Relaxed structures from a DFT study of cyclo[CH(O)CHCHCHCH] adsorbed on Ru(10-11)

They can include metastable forms and reference structures, such as a clean host or a free molecule. Learned potentials proposed many of the starting structures, and made any amorphous part.

A slab (C5H5ORu56), relaxed in rev-vdW-DF2 with the first 28 atoms held:
67
Lattice="9.7555 0 0 -4.8777 9.4871 0 0 0 22.5" pbc="T T F"
Ru 3.493 0 6
Ru 8.371 1.355 6
Ru 3.493 2.711 6
Ru -1.385 4.066 6
Ru 3.493 5.421 6
Ru -1.385 6.777 6
Ru 3.493 8.132 6
Ru 0.866 0 6.343
Ru 5.743 1.355 6.343
Ru 0.866 2.711 6.343
Ru 5.744 4.066 6.343
Ru 0.866 5.421 6.343
Ru 5.744 6.777 6.343
Ru 0.866 8.132 6.343
Ru 7.241 0 8.058
Ru 2.363 1.355 8.058
Ru 7.241 2.711 8.058
Ru 2.363 4.066 8.058
Ru -2.515 5.421 8.058
Ru 2.363 6.777 8.058
Ru -2.515 8.132 8.058
Ru 4.614 0 8.401
Ru -0.264 1.355 8.401
Ru 4.614 2.711 8.401
Ru -0.264 4.066 8.401
Ru 4.614 5.421 8.401
Ru -0.264 6.777 8.401
Ru 4.614 8.132 8.401
Ru 1.213 0.01 10.149
Ru 6.11 1.358 10.142
Ru 6.109 6.789 10.139
Ru 1.212 8.136 10.148
Ru 1.23 2.723 10.156
Ru 6.11 4.073 10.164
Ru 1.232 5.424 10.158
Ru 8.347 0.008 10.497
Ru 3.477 1.376 10.495
Ru 8.348 2.699 10.46
Ru 3.506 4.069 10.491
Ru -1.407 5.444 10.461
Ru 3.478 6.771 10.495
Ru -1.412 8.135 10.497
Ru 0.152 1.368 12.134
Ru 0.073 4.072 12.118
Ru 0.15 6.775 12.133
Ru 5.014 8.155 12.142
Ru 0.139 9.478 12.138
Ru 4.984 2.685 12.154
Ru 4.982 5.464 12.152
Ru 2.345 0.011 12.418
Ru 7.261 1.33 12.422
Ru -2.497 6.817 12.422
Ru 2.345 8.13 12.419
Ru 2.339 2.673 12.5
Ru 7.259 4.069 12.538
Ru 2.34 5.476 12.504
O 2.817 4.075 13.958
C 5.009 2.886 14.279
C 4.995 5.283 14.279
C 6.398 3.375 14.485
C 6.388 4.813 14.483
C 4.107 4.08 14.617
H 4.753 1.94 14.772
H 4.723 6.228 14.765
H 7.154 2.788 15.014
H -2.614 5.411 15.004
H 3.854 4.077 15.701

A slab (C5H5ORu56), relaxed in rev-vdW-DF2 with the first 28 atoms held:
67
Lattice="9.7555 0 0 -4.8777 9.4871 0 0 0 22.5" pbc="T T F"
Ru 3.493 0 6
Ru 8.371 1.355 6
Ru 3.493 2.711 6
Ru -1.385 4.066 6
Ru 3.493 5.421 6
Ru -1.385 6.777 6
Ru 3.493 8.132 6
Ru 0.866 0 6.343
Ru 5.743 1.355 6.343
Ru 0.866 2.711 6.343
Ru 5.744 4.066 6.343
Ru 0.866 5.421 6.343
Ru 5.744 6.777 6.343
Ru 0.866 8.132 6.343
Ru 7.241 0 8.058
Ru 2.363 1.355 8.058
Ru 7.241 2.711 8.058
Ru 2.363 4.066 8.058
Ru -2.515 5.421 8.058
Ru 2.363 6.777 8.058
Ru -2.515 8.132 8.058
Ru 4.614 0 8.401
Ru -0.264 1.355 8.401
Ru 4.614 2.711 8.401
Ru -0.264 4.066 8.401
Ru 4.614 5.421 8.401
Ru -0.264 6.777 8.401
Ru 4.614 8.132 8.401
Ru 6.109 1.361 10.145
Ru 1.219 2.715 10.147
Ru 6.097 6.794 10.129
Ru -3.65 9.483 10.117
Ru 6.096 4.076 10.156
Ru 1.216 5.433 10.154
Ru 1.218 8.13 10.165
Ru 3.481 1.367 10.486
Ru 8.354 2.717 10.472
Ru 3.465 4.062 10.498
Ru -1.408 5.446 10.495
Ru 3.459 6.774 10.481
Ru -1.396 8.157 10.513
Ru 3.479 9.486 10.468
Ru 0.132 1.351 12.126
Ru 0.134 4.053 12.135
Ru 5.041 5.435 12.143
Ru 5.027 8.129 12.125
Ru 5.038 0.008 12.233
Ru 5.027 2.73 12.155
Ru 0.116 6.781 12.199
Ru 7.294 1.396 12.409
Ru 2.33 2.733 12.435
Ru 7.237 4.053 12.418
Ru 2.357 5.418 12.423
Ru 2.406 8.11 12.439
Ru 2.324 0.018 12.523
Ru -2.545 6.757 12.528
O -1.027 6.964 13.948
C 4.556 0.978 14.213
C 0.189 9.115 14.34
C 3.083 0.947 14.366
H 5.128 1.855 14.543
C -2.203 9.065 14.579
C -0.963 8.187 14.726
H 2.542 1.802 14.799
H 1.168 8.936 14.801
H -3.102 8.808 15.142
H -0.849 7.843 15.775

A slab (C5H5ORu56), relaxed in rev-vdW-DF2 with the first 28 atoms held:
67
Lattice="9.7555 0 0 -4.8777 9.4871 0 0 0 22.5" pbc="T T F"
Ru 3.493 0 6
Ru 8.371 1.355 6
Ru 3.493 2.711 6
Ru -1.385 4.066 6
Ru 3.493 5.421 6
Ru -1.385 6.777 6
Ru 3.493 8.132 6
Ru 0.866 0 6.343
Ru 5.743 1.355 6.343
Ru 0.866 2.711 6.343
Ru 5.744 4.066 6.343
Ru 0.866 5.421 6.343
Ru 5.744 6.777 6.343
Ru 0.866 8.132 6.343
Ru 7.241 0 8.058
Ru 2.363 1.355 8.058
Ru 7.241 2.711 8.058
Ru 2.363 4.066 8.058
Ru -2.515 5.421 8.058
Ru 2.363 6.777 8.058
Ru -2.515 8.132 8.058
Ru 4.614 0 8.401
Ru -0.264 1.355 8.401
Ru 4.614 2.711 8.401
Ru -0.264 4.066 8.401
Ru 4.614 5.421 8.401
Ru -0.264 6.777 8.401
Ru 4.614 8.132 8.401
Ru 1.209 0.011 10.146
Ru 6.105 1.357 10.137
Ru 6.109 6.786 10.15
Ru 1.214 8.132 10.145
Ru 1.231 2.72 10.157
Ru 6.105 4.075 10.164
Ru 1.234 5.426 10.151
Ru 8.347 0.007 10.483
Ru 3.481 1.383 10.502
Ru 8.341 2.712 10.468
Ru 3.504 4.08 10.505
Ru -1.407 5.442 10.46
Ru 3.477 6.766 10.496
Ru -1.414 8.142 10.492
Ru 0.132 1.367 12.133
Ru 0.087 4.075 12.115
Ru 0.138 6.777 12.133
Ru 4.997 8.162 12.132
Ru 0.129 9.476 12.141
Ru 4.984 2.702 12.187
Ru 5.003 5.478 12.212
Ru 2.336 0.01 12.414
Ru 7.241 1.308 12.412
Ru -2.493 6.839 12.437
Ru 2.333 8.131 12.416
Ru 2.335 2.651 12.5
Ru 7.285 4.014 12.486
Ru 2.323 5.469 12.498
O 2.672 4.029 13.986
C 5.021 3.115 14.298
C 6.036 5.269 14.332
C 4.607 5.477 14.336
C 6.332 3.833 14.391
C 3.945 4.151 14.661
H -3.016 6.032 14.701
H 4.955 2.167 14.846
H 4.189 6.397 14.751
H 7.138 3.463 15.037
H 3.69 4.084 15.742

A slab (C5H5ORu56), relaxed in rev-vdW-DF2 with the first 28 atoms held:
67
Lattice="9.7555 0 0 -4.8777 9.4871 0 0 0 22.5" pbc="T T F"
Ru 3.493 0 6
Ru 8.371 1.355 6
Ru 3.493 2.711 6
Ru -1.385 4.066 6
Ru 3.493 5.421 6
Ru -1.385 6.777 6
Ru 3.493 8.132 6
Ru 0.866 0 6.343
Ru 5.743 1.355 6.343
Ru 0.866 2.711 6.343
Ru 5.744 4.066 6.343
Ru 0.866 5.421 6.343
Ru 5.744 6.777 6.343
Ru 0.866 8.132 6.343
Ru 7.241 0 8.058
Ru 2.363 1.355 8.058
Ru 7.241 2.711 8.058
Ru 2.363 4.066 8.058
Ru -2.515 5.421 8.058
Ru 2.363 6.777 8.058
Ru -2.515 8.132 8.058
Ru 4.614 0 8.401
Ru -0.264 1.355 8.401
Ru 4.614 2.711 8.401
Ru -0.264 4.066 8.401
Ru 4.614 5.421 8.401
Ru -0.264 6.777 8.401
Ru 4.614 8.132 8.401
Ru 6.108 1.364 10.118
Ru 6.109 4.074 10.116
Ru 6.091 6.783 10.146
Ru 1.215 8.139 10.146
Ru 1.217 0.016 10.169
Ru 1.227 2.716 10.188
Ru 1.215 5.418 10.17
Ru 8.355 0.015 10.488
Ru 3.476 1.363 10.482
Ru -1.374 2.715 10.488
Ru 3.47 4.069 10.483
Ru -1.397 5.418 10.492
Ru 3.465 6.774 10.49
Ru -1.407 8.146 10.491
Ru 5.011 0.006 12.141
Ru 5.026 2.72 12.123
Ru 5.012 5.429 12.139
Ru 0.116 6.804 12.144
Ru 4.999 8.116 12.14
Ru 0.164 1.355 12.237
Ru 0.164 4.073 12.231
Ru 7.175 1.338 12.435
Ru 7.178 4.098 12.434
Ru 2.385 5.491 12.435
Ru -2.549 6.793 12.418
Ru 2.335 8.128 12.415
Ru -2.489 9.427 12.438
Ru 2.487 2.714 12.484
C 8.647 1.965 14.049
C -1.114 3.459 14.046
C 0.229 1.514 14.385
O 2.372 2.725 14.42
C 0.221 3.92 14.379
H 7.764 1.407 14.471
H -2 4.013 14.468
H 0.382 0.554 14.886
C 1.038 2.721 14.873
H 0.366 4.883 14.879
H 1.077 2.724 15.985

A slab (C5H5ORu56), relaxed in rev-vdW-DF2 with the first 28 atoms held:
67
Lattice="9.7555 0 0 -4.8777 9.4871 0 0 0 22.5" pbc="T T F"
Ru 3.493 0 6
Ru 8.371 1.355 6
Ru 3.493 2.711 6
Ru -1.385 4.066 6
Ru 3.493 5.421 6
Ru -1.385 6.777 6
Ru 3.493 8.132 6
Ru 0.866 0 6.343
Ru 5.743 1.355 6.343
Ru 0.866 2.711 6.343
Ru 5.744 4.066 6.343
Ru 0.866 5.421 6.343
Ru 5.744 6.777 6.343
Ru 0.866 8.132 6.343
Ru 7.241 0 8.058
Ru 2.363 1.355 8.058
Ru 7.241 2.711 8.058
Ru 2.363 4.066 8.058
Ru -2.515 5.421 8.058
Ru 2.363 6.777 8.058
Ru -2.515 8.132 8.058
Ru 4.614 0 8.401
Ru -0.264 1.355 8.401
Ru 4.614 2.711 8.401
Ru -0.264 4.066 8.401
Ru 4.614 5.421 8.401
Ru -0.264 6.777 8.401
Ru 4.614 8.132 8.401
Ru 1.214 0.002 10.143
Ru 6.091 1.365 10.145
Ru 1.232 2.722 10.146
Ru 6.102 4.071 10.116
Ru 6.108 6.776 10.14
Ru 1.224 8.14 10.146
Ru 1.232 5.433 10.176
Ru 8.345 0.003 10.496
Ru 3.467 1.365 10.482
Ru -1.401 2.741 10.507
Ru 3.488 4.07 10.468
Ru -1.393 5.411 10.521
Ru 3.464 6.797 10.464
Ru -1.4 8.118 10.49
Ru 4.989 0.035 12.135
Ru 0.128 1.345 12.143
Ru 5.039 2.731 12.126
Ru 5.024 5.423 12.107
Ru 5.012 8.13 12.144
Ru 0.147 4.049 12.177
Ru 0.133 6.802 12.223
Ru 2.331 0.009 12.412
Ru 7.214 1.342 12.417
Ru 2.38 2.657 12.422
Ru 2.361 8.201 12.426
Ru 2.431 5.403 12.483
Ru -2.544 6.827 12.452
Ru 7.249 4.038 12.57
C 0.381 4.358 14.311
C -0.64 6.536 14.294
C 0.809 6.7 14.317
O -2.107 4.513 14.383
C 1.465 5.376 14.38
H -1.259 7.331 14.733
H 1.292 7.594 14.734
H 0.57 3.405 14.823
C -0.893 5.094 14.766
H 2.336 5.239 15.041
H -0.913 5.119 15.882
